Relaxed point defects in Pt3Co2Nb10 (Pnnm)

Each is one defect in a periodic cell, named by the atoms that it adds and removes. Nearby atoms may have rearranged, and its site needn't be the most stable one. Unless it was free, the lattice is the bulk crystal's, which may come from another functional.

One Nb vacancy (Co8Nb39Pt12, net moment 0.2 μB), relaxed in r2SCAN:
59
Lattice="0 0 10.1901 9.805 0 -5.095 0 9.8591 5.095" pbc="T T T"
Nb 8.732 1.062 -2.558
Nb 9.444 3.687 -2.59
Nb 6.154 0.386 -2.544
Nb 6.661 3.158 -1.267
Co 7.232 0.653 0.005
Nb 4.503 1.231 0.038
Pt 9.086 2.547 -0.019
Nb 8.556 5.299 -0.013
Nb 5.967 6.001 0.01
Pt 0.023 0.014 0.092
Nb 6.672 3.155 1.254
Nb 8.039 8.077 1.291
Nb 8.777 1.064 2.494
Pt 4.149 2.385 2.524
Pt 4.91 4.933 2.539
Co 7.483 5.581 2.548
Pt 5.618 7.501 2.546
Nb 6.163 0.379 2.554
Nb 9.458 3.689 2.551
Co 2.346 4.275 2.553
Nb 1.754 1.797 3.644
Nb 6.643 3.152 3.825
Nb 3.152 6.687 3.836
Nb 8.046 8.085 3.818
Pt 0.016 0.001 5.037
Co 7.211 0.654 5.073
Nb 4.489 1.217 5.089
Pt 9.061 2.538 5.089
Nb 3.837 3.867 5.132
Nb 1.263 4.514 5.08
Nb 8.547 5.305 5.089
Nb 5.961 5.998 5.076
Pt 0.722 7.291 5.086
Nb 5.255 8.663 5.095
Co 2.565 9.181 5.077
Nb 1.744 1.758 6.381
Nb 6.631 3.168 6.354
Nb 3.154 6.688 6.359
Nb 8.062 8.104 6.383
Pt 4.906 4.938 7.649
Co 7.472 5.595 7.636
Nb 0.364 6.125 7.638
Pt 5.626 7.503 7.644
Nb 1.056 8.764 7.631
Nb 3.615 9.505 7.615
Pt 4.165 2.373 7.663
Co 2.33 4.259 7.66
Nb 3.143 6.709 8.927
Nb 8.085 8.132 8.921
Nb 1.745 1.717 9.04
Nb 3.872 3.904 10.168
Nb 1.259 4.511 10.209
Pt 0.719 7.285 10.198
Nb 5.256 8.665 10.185
Co 2.555 9.212 10.175
Nb 3.144 6.703 11.451
Nb 0.362 6.122 12.744
Nb 1.068 8.803 12.709
Nb 3.624 9.491 12.749
